Relaxed surfaces of Ca3Ni3Zn (Cmcm)

Miller indices refer to the conventional cell with roughly a = 4.2 Å, b = 10.3 Å, c = 13.0 Å. A slab's termination, or an adsorbate's site, needn't be the most stable one. Unless it was free, the lattice is the bulk crystal's, which may come from another functional.

A (010) slab (12 Ca, 12 Ni and 4 Zn atoms), relaxed in RPBE:
28
Lattice="4.2491 0 0 0 13.198 0 0 0 26.167" pbc="T T F"
Ca 0 8.002 7.744
Ca 0 11.795 7.744
Ni 2.125 9.898 8.699
Ni 2.125 7.741 9.817
Ni 2.125 12.056 9.817
Ca 0 3.299 10.207
Zn 0 6.609 10.514
Zn 0 13.188 10.514
Ca 0 9.898 10.654
Ni 2.125 1.135 11.136
Ni 2.125 5.464 11.136
Ni 2.125 3.299 12.207
Ca 2.125 8.002 12.853
Ca 2.125 11.795 12.853
Ca 0 1.403 13.314
Ca 0 5.196 13.314
Ni 0 9.898 13.96
Ni 0 7.734 15.031
Ni 0 12.063 15.031
Ca 2.125 3.299 15.513
Zn 2.125 0.01 15.653
Zn 2.125 6.589 15.653
Ca 2.125 9.898 15.96
Ni 0 1.142 16.349
Ni 0 5.457 16.349
Ni 0 3.299 17.468
Ca 2.125 1.403 18.423
Ca 2.125 5.196 18.423

A (010) slab with O added as an adsorbate (24 Ca, 24 Ni, 1 O and 8 Zn atoms), relaxed in RPBE with the first 38 atoms held:
57
Lattice="8.4982 0 0 0 13.198 0 0 0 26.167" pbc="T T F"
Ca 0 8.002 6.494
Ca 4.249 8.002 6.494
Ca 0 11.795 6.494
Ca 4.249 11.795 6.494
Ni 2.125 9.898 7.449
Ni 6.374 9.898 7.449
Ni 2.125 7.741 8.567
Ni 6.374 7.741 8.567
Ni 2.125 12.056 8.567
Ni 6.374 12.056 8.567
Ca 0 3.299 8.957
Ca 4.249 3.299 8.957
Zn 0 6.609 9.264
Zn 4.249 6.609 9.264
Zn 0 13.188 9.264
Zn 4.249 13.188 9.264
Ca 0 9.898 9.404
Ca 4.249 9.898 9.404
Ni 2.125 1.135 9.886
Ni 6.374 1.135 9.886
Ni 2.125 5.464 9.886
Ni 6.374 5.464 9.886
Ni 2.125 3.299 10.957
Ni 6.374 3.299 10.957
Ca 2.125 8.002 11.603
Ca 6.374 8.002 11.603
Ca 2.125 11.795 11.603
Ca 6.374 11.795 11.603
Ca 0 1.403 12.064
Ca 4.249 1.403 12.064
Ca 0 5.196 12.064
Ca 4.249 5.196 12.064
Ni 0 9.898 12.71
Ni 4.249 9.898 12.71
Ni 0 7.734 13.781
Ni 4.249 7.734 13.781
Ni 0 12.063 13.781
Ni 4.249 12.063 13.781
Ca 2.088 3.279 14.305
Ca 6.411 3.279 14.305
Zn 2.116 6.584 14.393
Zn 6.382 6.584 14.393
Zn 2.143 13.194 14.407
Zn 6.355 13.195 14.407
Ca 2.122 9.883 14.718
Ca 6.377 9.883 14.718
Ni 4.249 1.156 15.093
Ni 0 5.433 15.112
Ni 4.249 5.447 15.062
Ni 0 0.907 15.226
Ni 4.249 3.316 16.221
Ni 0.001 3.334 16.346
O -0.001 1.539 17.101
Ca 2.145 5.233 17.16
Ca 6.353 5.232 17.16
Ca 2.182 1.344 17.293
Ca 6.315 1.344 17.294

A (010) slab with O added as an adsorbate (24 Ca, 24 Ni, 1 O and 8 Zn atoms), relaxed in RPBE with the first 38 atoms held:
57
Lattice="8.4982 0 0 0 13.198 0 0 0 26.167" pbc="T T F"
Ca 0 8.002 6.494
Ca 4.249 8.002 6.494
Ca 0 11.795 6.494
Ca 4.249 11.795 6.494
Ni 2.125 9.898 7.449
Ni 6.374 9.898 7.449
Ni 2.125 7.741 8.567
Ni 6.374 7.741 8.567
Ni 2.125 12.056 8.567
Ni 6.374 12.056 8.567
Ca 0 3.299 8.957
Ca 4.249 3.299 8.957
Zn 0 6.609 9.264
Zn 4.249 6.609 9.264
Zn 0 13.188 9.264
Zn 4.249 13.188 9.264
Ca 0 9.898 9.404
Ca 4.249 9.898 9.404
Ni 2.125 1.135 9.886
Ni 6.374 1.135 9.886
Ni 2.125 5.464 9.886
Ni 6.374 5.464 9.886
Ni 2.125 3.299 10.957
Ni 6.374 3.299 10.957
Ca 2.125 8.002 11.603
Ca 6.374 8.002 11.603
Ca 2.125 11.795 11.603
Ca 6.374 11.795 11.603
Ca 0 1.403 12.064
Ca 4.249 1.403 12.064
Ca 0 5.196 12.064
Ca 4.249 5.196 12.064
Ni 0 9.898 12.71
Ni 4.249 9.898 12.71
Ni 0 7.734 13.781
Ni 4.249 7.734 13.781
Ni 0 12.063 13.781
Ni 4.249 12.063 13.781
Ca 6.342 3.299 14.221
Ca 2.141 3.299 14.299
Zn 6.372 0.012 14.368
Zn 6.372 6.587 14.368
Zn 2.133 0.019 14.453
Zn 2.133 6.58 14.453
Ca 2.126 9.898 14.719
Ca 6.375 9.898 14.717
Ni 4.278 1.178 15.02
Ni 4.278 5.421 15.02
Ni 8.479 1.139 15.057
Ni 8.479 5.46 15.057
Ni 8.363 3.299 16.134
Ni 4.189 3.299 16.375
Ca 6.356 1.409 17.105
Ca 6.356 5.19 17.105
Ca 1.972 1.486 17.335
Ca 1.972 5.113 17.335
O 3.001 3.299 17.852
